Relaxed structures from a DFT study of the etch step (*NH)(*O)2SiF + H(g) → (*O)2SiHF + *NH• (H• breaking the Si-N back bond, from the Si side; NH in place of one of the site's O neighbours) on α-cristobalite SiO2(101) with 4.9 single silanols per nm²

They can include metastable forms and reference structures, such as a clean host or a free molecule. Learned potentials proposed many of the starting structures, and made any amorphous part.

A slab (FH17NO62Si32, net moment 1 μB), relaxed in r2SCAN+rVV10 with the first 40 atoms held:
113
Lattice="12.8567 0 0 -2.0524 12.6918 0 0 0 22.5" pbc="T T F"
H 7.08 2.814 6
H 3.353 5.987 6
H -0.375 9.16 6
H 8.755 12.333 6
H 1.73 0.184 6.474
H 10.859 3.357 6.474
H 7.132 6.53 6.474
H 3.405 9.703 6.474
O 5.86 1.102 7.332
O 2.133 4.275 7.332
O 11.262 7.448 7.332
O 7.535 10.621 7.332
Si 6.589 2.542 7.355
Si 2.862 5.715 7.355
Si -0.866 8.888 7.355
Si 8.264 12.061 7.355
Si 2.254 0.295 7.843
O 9.267 0.518 7.774
Si 11.383 3.467 7.843
O 5.539 3.691 7.774
Si 7.656 6.64 7.843
O 1.812 6.864 7.774
Si 3.929 9.813 7.843
O 10.941 10.037 7.774
O 0 2.816 7.898
O 9.129 5.989 7.898
O 5.402 9.162 7.898
O 1.675 12.335 7.898
Si 5.232 0.017 8.345
O 2.383 1.84 8.29
Si 1.505 3.19 8.345
O 11.512 5.013 8.29
Si 10.634 6.363 8.345
O 7.785 8.186 8.29
Si 6.907 9.536 8.345
O 4.058 11.358 8.29
O 7.806 2.577 8.414
O 4.078 5.75 8.414
O 0.351 8.923 8.414
O 9.481 12.096 8.414
Si 5.378 4.891 8.849
Si 1.651 8.065 8.85
Si 9.099 1.717 8.852
O 10.408 2.666 8.867
O 6.68 5.848 8.862
O 2.953 9.02 8.865
Si 10.778 11.238 8.854
O -0.774 12.191 8.865
O 5.234 0.648 9.83
O 1.566 3.841 9.819
O 10.691 7.01 9.822
O 6.922 10.176 9.827
O 5.203 4.295 10.339
O 1.462 7.479 10.344
O 8.856 1.152 10.351
O 10.568 10.679 10.356
O 9.256 5.318 11.198
Si 4.592 0.389 11.286
O 0.228 2.13 11.263
Si 0.965 3.568 11.284
Si 10.041 6.73 11.266
O 5.54 8.482 11.271
Si 6.295 9.911 11.287
O 1.759 11.663 11.267
O -0.102 4.736 11.632
O 9.025 7.923 11.636
O 3.587 1.594 11.665
O 5.256 11.094 11.651
Si 9.478 1.346 11.834
O 10.961 0.711 11.886
Si 5.743 4.492 11.853
Si 1.998 7.676 11.86
Si 11.091 10.835 11.882
O 7.219 3.858 12.035
O -0.301 10.18 12.034
O 3.461 7.033 12.051
O 9.658 2.919 12.214
O 5.868 6.056 12.223
O 2.107 9.237 12.25
Si 12.466 1.08 12.331
Si 8.752 4.255 12.315
O -1.621 12.385 12.323
O 5.779 0.383 12.383
O 2.127 3.619 12.402
O 11.2 6.69 12.398
Si 4.999 7.411 12.368
O 7.482 9.935 12.384
Si 1.224 10.587 12.36
Si -0.298 5.888 12.748
Si 3.441 2.748 12.802
O 4.727 3.72 12.836
O 0.958 6.895 12.833
Si 8.783 9.059 12.767
O 10.063 10.044 12.85
Si 5.061 12.255 12.758
N 8.468 0.555 12.951
O 12.578 1.689 13.836
O 8.914 4.934 13.794
H 8.813 0.585 13.903
O 5.105 8.019 13.863
O 1.301 11.22 13.852
H 12.408 2.627 13.967
H 9.78 4.849 14.206
O -0.536 5.147 14.19
H 5.982 8.203 14.218
O 8.44 8.353 14.192
F 4.777 11.58 14.169
O 3.297 2.127 14.286
H 8.72 7.439 14.308
H 2.158 11.261 14.285
H 2.644 1.435 14.419
H 8.771 11.98 14.526
H 0.084 5.348 14.894

A slab (FH17NO62Si32, net moment 1 μB), relaxed in r2SCAN+rVV10 with the first 40 atoms held:
113
Lattice="12.8567 0 0 -2.0524 12.6918 0 0 0 22.5" pbc="T T F"
H 7.08 2.814 6
H 3.353 5.987 6
H -0.375 9.16 6
H 8.755 12.333 6
H 1.73 0.184 6.474
H 10.859 3.357 6.474
H 7.132 6.53 6.474
H 3.405 9.703 6.474
O 5.86 1.102 7.332
O 2.133 4.275 7.332
O 11.262 7.448 7.332
O 7.535 10.621 7.332
Si 6.589 2.542 7.355
Si 2.862 5.715 7.355
Si -0.866 8.888 7.355
Si 8.264 12.061 7.355
Si 2.254 0.295 7.843
O 9.267 0.518 7.774
Si 11.383 3.467 7.843
O 5.539 3.691 7.774
Si 7.656 6.64 7.843
O 1.812 6.864 7.774
Si 3.929 9.813 7.843
O 10.941 10.037 7.774
O 0 2.816 7.898
O 9.129 5.989 7.898
O 5.402 9.162 7.898
O 1.675 12.335 7.898
Si 5.232 0.017 8.345
O 2.383 1.84 8.29
Si 1.505 3.19 8.345
O 11.512 5.013 8.29
Si 10.634 6.363 8.345
O 7.785 8.186 8.29
Si 6.907 9.536 8.345
O 4.058 11.358 8.29
O 7.806 2.577 8.414
O 4.078 5.75 8.414
O 0.351 8.923 8.414
O 9.481 12.096 8.414
Si 9.104 1.717 8.856
O 10.408 2.671 8.864
Si 5.378 4.891 8.853
O 6.679 5.848 8.863
Si 1.649 8.065 8.853
O 2.952 9.02 8.865
Si 10.778 11.238 8.85
O -0.774 12.191 8.864
O 5.247 0.638 9.832
O 1.556 3.863 9.809
O 10.674 7.025 9.813
O 6.904 10.169 9.831
O 5.202 4.3 10.347
O 10.557 10.67 10.345
O 8.914 1.143 10.36
O 1.447 7.495 10.352
O 0.203 2.152 11.219
O 9.188 5.391 11.207
Si 4.572 0.392 11.272
Si 0.917 3.602 11.259
Si 10 6.789 11.252
O 5.487 8.517 11.301
Si 6.261 9.937 11.292
O 1.713 11.679 11.256
O 3.573 1.615 11.607
O -0.141 4.771 11.604
O 9.001 8.006 11.594
O 5.238 11.143 11.635
Si 9.472 1.4 11.863
Si 5.703 4.511 11.874
Si 1.942 7.676 11.884
Si 11.072 10.857 11.868
O -0.329 10.187 12.044
O 10.959 0.798 12.064
O 7.183 3.906 12.104
O 3.41 7.05 12.087
O 9.617 2.984 12.178
O 5.802 6.076 12.241
Si 12.505 1.124 12.346
Si 8.723 4.319 12.335
O 2.058 9.239 12.291
O -1.603 12.417 12.253
O 5.731 0.396 12.399
O 2.082 3.653 12.382
O 11.16 6.771 12.379
Si 4.946 7.439 12.393
O 7.439 9.972 12.398
Si 1.198 10.603 12.355
Si 3.376 2.752 12.746
Si -0.382 5.901 12.741
O 4.674 3.71 12.836
O 0.893 6.89 12.837
Si 8.757 9.11 12.757
O 10.023 10.115 12.849
Si 5.036 12.289 12.758
N 8.425 0.615 12.951
O -0.148 1.805 13.815
O 8.941 4.981 13.81
O 1.362 11.306 13.819
H 8.724 0.688 13.916
O 5.062 8.04 13.89
H 9.85 4.96 14.141
H 0.755 1.772 14.163
O 3.002 2.043 14.165
O -0.749 5.183 14.158
H 5.941 8.232 14.235
O 8.433 8.377 14.171
F 4.788 11.607 14.169
H -0.361 4.318 14.328
H 8.743 7.474 14.292
H 3.419 1.195 14.355
H 6.549 2.294 14.541
H 1.919 10.853 14.457
